Relaxed point defects in CuMg2InS4 (I-42m)

Each is one defect in a periodic cell, named by the atoms that it adds and removes. Nearby atoms may have rearranged, and its site needn't be the most stable one. Unless it was free, the lattice is the bulk crystal's, which may come from another functional.

One S vacancy (Cu6In6Mg12S23, charge +2), loosely relaxed in r2SCAN:
47
Lattice="2.8044 -8.4132 -5.5804 2.8044 8.4132 -5.5804 8.4132 -2.8044 5.5804" pbc="T T T"
Mg 5.652 -2.84 -8.443
S 4.106 -1.5 -7.087
S 7.102 -4.147 -7.015
S 9.713 -1.486 -6.958
S 4.12 4.088 -6.953
In 5.642 -5.568 -5.639
Cu 8.403 -2.874 -5.604
Cu 2.841 -2.75 -5.553
In 5.15 -0.467 -5.204
S 12.674 -1.464 -4.267
S 4.141 7.061 -4.294
S 7.134 -6.958 -4.23
S 9.761 -4.12 -4.231
S 4.275 -4.042 -4.223
S 7.1 -1.511 -4.233
S 9.772 1.413 -4.19
S 4.072 1.454 -4.221
S 7.038 4.138 -4.217
Mg 5.967 -8.718 -3.207
Mg 2.504 -5.227 -3.218
Mg 8.493 -5.566 -2.756
Mg 11.18 -2.739 -2.828
Mg 8.38 0.006 -2.771
Mg 5.619 2.749 -2.802
Mg 11.186 2.815 -2.759
Mg 8.421 5.564 -2.767
Mg 5.698 -2.805 -2.67
Mg 2.737 0.033 -2.699
S 4.278 -1.32 -1.364
S 9.84 -1.348 -1.371
S 6.927 1.318 -1.358
S 9.911 -6.926 -1.323
S 7.012 -4.282 -1.317
S 1.308 1.392 -1.326
S 9.868 4.257 -1.345
In 8.386 -8.418 -0.081
In 2.804 -2.845 -0.083
Cu 5.597 -0.005 0.033
Cu 11.143 -0.024 -0.014
In 8.395 2.788 0.002
In 8.436 -2.778 0.069
Cu 5.98 -5.266 0.407
S 9.901 -4.273 1.419
S 6.92 -1.339 1.406
S 9.87 1.323 1.351
Mg 8.401 0.023 2.79
Cu 8.403 -2.798 5.538

One S vacancy (Cu6In6Mg12S23, charge +1, atomic moments summing to 0.6 μB), relaxed in r2SCAN:
47
Lattice="2.8044 -8.4132 -5.5804 2.8044 8.4132 -5.5804 8.4132 -2.8044 5.5804" pbc="T T T"
Mg 5.639 -2.833 -8.439
S 4.131 -1.484 -7.149
S 7.11 -4.134 -7.017
S 9.732 -1.481 -6.983
S 4.135 4.113 -6.969
In 5.654 -5.568 -5.652
Cu 8.419 -2.858 -5.629
Cu 2.881 -2.72 -5.56
In 4.877 -0.734 -4.905
S 12.66 -1.459 -4.283
S 4.139 7.059 -4.299
S 7.145 -6.948 -4.222
S 4.284 -4.083 -4.214
S 9.762 -4.12 -4.249
S 7.196 -1.516 -4.238
S 9.79 1.428 -4.19
S 4.068 1.564 -4.222
S 7.063 4.143 -4.207
Mg 5.973 -8.723 -3.229
Mg 2.513 -5.256 -3.205
Mg 8.507 -5.546 -2.752
Mg 11.192 -2.76 -2.827
Mg 8.387 -0.007 -2.792
Mg 5.612 2.751 -2.813
Mg 11.197 2.831 -2.76
Mg 8.445 5.573 -2.777
Mg 5.731 -2.749 -2.717
Mg 2.799 0.072 -2.745
S 9.865 -1.336 -1.382
S 6.942 1.324 -1.37
S 9.924 -6.915 -1.322
S 7.006 -4.258 -1.328
S 4.281 -1.319 -1.333
S 1.326 1.377 -1.338
S 9.872 4.262 -1.344
In 8.387 -8.403 -0.095
In 2.822 -2.843 -0.071
Cu 5.607 0.009 0.033
Cu 11.163 0.002 -0.041
In 8.397 2.788 0.009
In 8.453 -2.758 0.051
Cu 5.998 -5.254 0.4
S 9.874 1.327 1.333
S 9.884 -4.251 1.416
S 6.943 -1.324 1.405
Mg 8.427 0.037 2.793
Cu 8.406 -2.79 5.537

One S vacancy (Cu16In16Mg32S63), relaxed in r2SCAN:
127
Lattice="0 -11.2176 -11.1608 -11.2176 0 -11.1608 11.2176 0 -11.1608" pbc="T T T"
Mg -0.015 -8.516 -30.624
In 0.312 -10.909 -28.368
In -5.597 -11.215 -27.909
Cu -2.772 -8.456 -27.877
S -1.34 -9.797 -26.66
S 4.16 -9.745 -26.527
S 1.464 -7.044 -26.532
Mg -2.721 -11.189 -25.217
Mg -0.021 -8.455 -25.158
Mg -5.599 -8.426 -25.118
S -4.249 -9.907 -23.718
S 1.345 -9.864 -23.704
S 6.966 -9.867 -23.687
S -1.329 -6.964 -23.718
S 4.277 -6.934 -23.683
S 1.341 -4.255 -23.683
In -2.801 -8.425 -22.351
Cu -5.623 -11.188 -22.297
Cu -0.001 -11.204 -22.342
Cu 5.599 -11.209 -22.342
In 2.802 -8.41 -22.324
Cu -0.001 -5.622 -22.336
In -2.811 -2.814 -22.321
In 2.802 -2.791 -22.302
Cu -0.005 -0.011 -22.32
S -1.334 -9.874 -20.966
S 4.276 -9.875 -20.964
S -4.278 -6.964 -20.977
S 1.338 -6.941 -20.958
S 6.953 -6.946 -20.951
S -1.344 -4.293 -20.976
S -7.022 -9.906 -20.891
S 9.877 -9.912 -20.939
S 4.272 -4.265 -20.949
S 1.304 -1.349 -20.935
Mg -2.797 -11.212 -19.543
Mg 2.81 -11.212 -19.54
Mg -5.602 -8.428 -19.55
Mg 0 -8.409 -19.538
Mg 5.614 -8.418 -19.529
Mg -2.811 -5.619 -19.545
Mg 2.8 -5.604 -19.527
Mg -0.058 -2.814 -19.503
Mg -2.804 -0.059 -19.507
Mg 2.703 -0.026 -19.461
S 1.465 -9.752 -18.117
S 7.084 -9.755 -18.119
S -4.133 -9.738 -18.117
S -1.463 -7.068 -18.115
S 4.144 -7.075 -18.116
S 9.779 -7.085 -18.11
S -7.05 -7.033 -18.147
S -4.124 -4.121 -18.122
S 1.462 -4.141 -18.112
S 7.07 -4.148 -18.117
S -1.428 -1.431 -18.088
S 4.13 -1.444 -18.099
In -5.585 -11.213 -16.754
Cu -2.772 -2.774 -16.755
In 0.001 -11.211 -16.744
Cu -2.798 -8.398 -16.737
Cu 2.806 -8.413 -16.745
In -5.577 -5.564 -16.735
In 0.004 -5.602 -16.739
In 5.604 -5.613 -16.735
Cu 2.754 -2.774 -16.704
Cu -8.075 -8.068 -16.444
S 1.416 -1.341 -15.493
S 4.142 -9.754 -15.382
S -1.469 -9.747 -15.378
S -4.133 -7.058 -15.375
S 1.469 -7.08 -15.377
S 7.082 -7.092 -15.392
S -7.072 -4.122 -15.376
S -1.463 -4.137 -15.383
S 4.127 -4.139 -15.386
S 9.749 -4.141 -15.385
S -4.136 -1.465 -15.385
S 7.077 -1.467 -15.383
Mg 0.001 -8.411 -13.955
Mg 2.798 -5.606 -13.951
Mg 8.413 -5.624 -13.966
Mg 5.596 -2.806 -13.964
Mg 0.028 -2.726 -14.049
Mg 2.753 -0.015 -13.995
Mg -5.587 -8.391 -13.933
Mg -8.4 -5.583 -13.933
Mg -2.783 -5.596 -13.941
Mg -5.598 -2.78 -13.944
S 6.947 -4.272 -12.551
S 1.316 -4.246 -12.558
S -1.326 -1.325 -12.559
S 4.256 -1.321 -12.561
S 1.332 -9.89 -12.532
S -1.324 -6.95 -12.517
S 4.259 -6.968 -12.526
S -4.262 -4.258 -12.529
S -6.954 -1.327 -12.514
S 9.874 -1.347 -12.533
In 2.792 -8.429 -11.163
Cu 5.612 -5.615 -11.179
In -2.785 -2.779 -11.181
In 2.792 -2.787 -11.195
In -2.784 -8.413 -11.14
Cu -5.596 -5.595 -11.149
Cu 0.03 -5.618 -11.138
S -1.333 -4.262 -9.802
S 4.259 -4.267 -9.83
S -4.268 -1.331 -9.797
S 1.342 -1.321 -9.813
S 6.929 -1.338 -9.821
S 1.314 -7.018 -9.736
Mg -2.791 -5.61 -8.376
Mg 2.787 -5.585 -8.407
Mg -5.612 -2.791 -8.37
Mg 0 -2.785 -8.393
Mg 5.603 -2.805 -8.391
S 1.474 -4.123 -6.969
S -1.463 -1.459 -6.956
S 4.15 -1.461 -6.962
In 0.003 -5.576 -5.606
Cu -2.806 -2.804 -5.592
Cu 2.81 -2.79 -5.588
S 1.466 -1.465 -4.221
Mg 0 -2.803 -2.796
Mg -2.802 0 -2.792
Mg 2.808 -0.001 -2.797

One S vacancy (Cu6In6Mg12S23, charge +2), relaxed in HSE06:
47
Lattice="2.8044 -8.4132 -5.5804 2.8044 8.4132 -5.5804 8.4132 -2.8044 5.5804" pbc="T T T"
Mg 5.649 -2.848 -8.448
S 4.122 -1.487 -7.096
S 7.082 -4.162 -7.021
S 9.723 -1.477 -6.964
S 4.134 4.099 -6.962
In 5.63 -5.568 -5.638
Cu 8.403 -2.89 -5.607
Cu 2.825 -2.732 -5.556
In 5.161 -0.46 -5.208
S 12.656 -1.443 -4.255
S 4.163 7.04 -4.284
S 7.11 -6.935 -4.212
S 9.78 -4.146 -4.225
S 4.283 -4.042 -4.223
S 7.083 -1.499 -4.219
S 4.1 1.437 -4.2
S 9.789 1.391 -4.183
S 7.028 4.149 -4.217
Mg 5.968 -8.714 -3.202
Mg 2.51 -5.22 -3.22
Mg 8.497 -5.567 -2.751
Mg 11.173 -2.741 -2.831
Mg 8.377 0.009 -2.765
Mg 5.627 2.756 -2.794
Mg 11.187 2.813 -2.758
Mg 8.42 5.563 -2.767
Mg 5.69 -2.803 -2.663
Mg 2.734 0.032 -2.694
S 9.829 -1.36 -1.385
S 4.267 -1.323 -1.364
S 6.937 1.331 -1.362
S 9.859 4.247 -1.354
S 9.902 -6.941 -1.335
S 7.025 -4.268 -1.326
S 1.314 1.403 -1.334
In 8.392 -8.414 -0.086
In 2.812 -2.843 -0.089
Cu 5.597 0.012 0.047
Cu 11.154 -0.042 -0.018
In 8.4 2.783 -0.007
In 8.433 -2.771 0.064
Cu 5.978 -5.284 0.39
S 9.859 1.333 1.35
S 9.877 -4.247 1.428
S 6.934 -1.356 1.415
Mg 8.403 0.023 2.785
Cu 8.404 -2.799 5.548

One S vacancy (Cu6In6Mg12S23, charge +1, atomic moments summing to 0.6 μB), relaxed in HSE06:
47
Lattice="2.8044 -8.4132 -5.5804 2.8044 8.4132 -5.5804 8.4132 -2.8044 5.5804" pbc="T T T"
Mg 5.635 -2.84 -8.433
S 4.152 -1.461 -7.153
S 7.092 -4.155 -7.019
S 9.748 -1.468 -6.988
S 4.148 4.128 -6.975
In 5.643 -5.571 -5.648
Cu 8.416 -2.867 -5.632
Cu 2.867 -2.707 -5.57
In 4.891 -0.727 -4.914
S 12.643 -1.445 -4.272
S 4.155 7.034 -4.285
S 7.119 -6.929 -4.203
S 4.288 -4.088 -4.205
S 9.776 -4.137 -4.244
S 7.176 -1.501 -4.235
S 9.802 1.41 -4.18
S 4.099 1.539 -4.213
S 7.052 4.153 -4.204
Mg 5.968 -8.719 -3.22
Mg 2.517 -5.258 -3.199
Mg 8.507 -5.545 -2.753
Mg 11.186 -2.763 -2.827
Mg 8.379 -0.008 -2.791
Mg 5.617 2.752 -2.808
Mg 11.203 2.835 -2.767
Mg 8.447 5.576 -2.779
Mg 5.727 -2.743 -2.717
Mg 2.801 0.075 -2.743
S 9.85 -1.347 -1.394
S 6.955 1.338 -1.373
S 9.86 4.246 -1.353
S 9.908 -6.933 -1.339
S 7.02 -4.245 -1.34
S 4.277 -1.317 -1.343
S 1.332 1.389 -1.343
In 8.392 -8.398 -0.089
In 2.831 -2.838 -0.074
In 8.444 -2.752 0.044
Cu 5.606 0.028 0.045
Cu 11.175 -0.021 -0.043
In 8.398 2.783 0.01
Cu 5.997 -5.268 0.383
S 9.87 1.334 1.336
S 9.869 -4.225 1.42
S 6.957 -1.335 1.414
Mg 8.43 0.035 2.789
Cu 8.407 -2.795 5.543

One S vacancy (Cu6In6Mg12S23), relaxed in HSE06:
47
Lattice="2.8044 -8.4132 -5.5804 2.8044 8.4132 -5.5804 8.4132 -2.8044 5.5804" pbc="T T T"
Mg 5.556 -2.838 -8.337
Mg 8.293 -0.038 -8.286
Mg 5.597 2.683 -8.295
S 7.046 -4.201 -6.943
S 4.173 -1.464 -6.92
S 9.732 -1.434 -6.914
S 4.19 4.127 -6.941
In 5.89 0.275 -6.037
In 5.588 -5.641 -5.576
In 11.234 -0.013 -5.559
Cu 2.812 2.743 -5.57
Cu 2.836 -2.808 -5.539
Cu 8.366 -2.815 -5.534
S 7.004 -1.349 -4.331
S 4.27 1.405 -4.337
S 9.742 -4.193 -4.201
S 12.654 -1.498 -4.184
S 9.77 1.44 -4.186
S 7.039 4.169 -4.189
S 4.129 7.028 -4.187
S 6.961 -7.092 -4.103
S 4.131 -4.253 -4.132
Mg 5.593 -2.713 -2.903
Mg 2.882 0.025 -2.899
Mg 8.407 -5.637 -2.771
Mg 8.34 -0.03 -2.818
Mg 5.566 2.754 -2.817
Mg 11.237 2.796 -2.765
Mg 8.39 5.62 -2.757
Mg 11.203 -2.881 -2.75
S 6.95 -4.188 -1.438
S 9.838 -1.353 -1.406
S 4.255 -1.333 -1.383
S 1.384 1.309 -1.408
S 6.925 1.337 -1.358
S 9.845 4.236 -1.366
S 9.871 -6.975 -1.348
In 2.81 -2.779 -0.016
In 8.412 -2.777 0.001
Cu 0.009 -0.009 -0.016
In 8.393 2.773 0.006
Cu 5.561 0.022 0.052
Cu 5.946 -5.268 0.286
S 9.843 -4.251 1.373
S 6.943 -1.358 1.397
S 9.857 1.319 1.361
Mg 8.42 -0.016 2.803
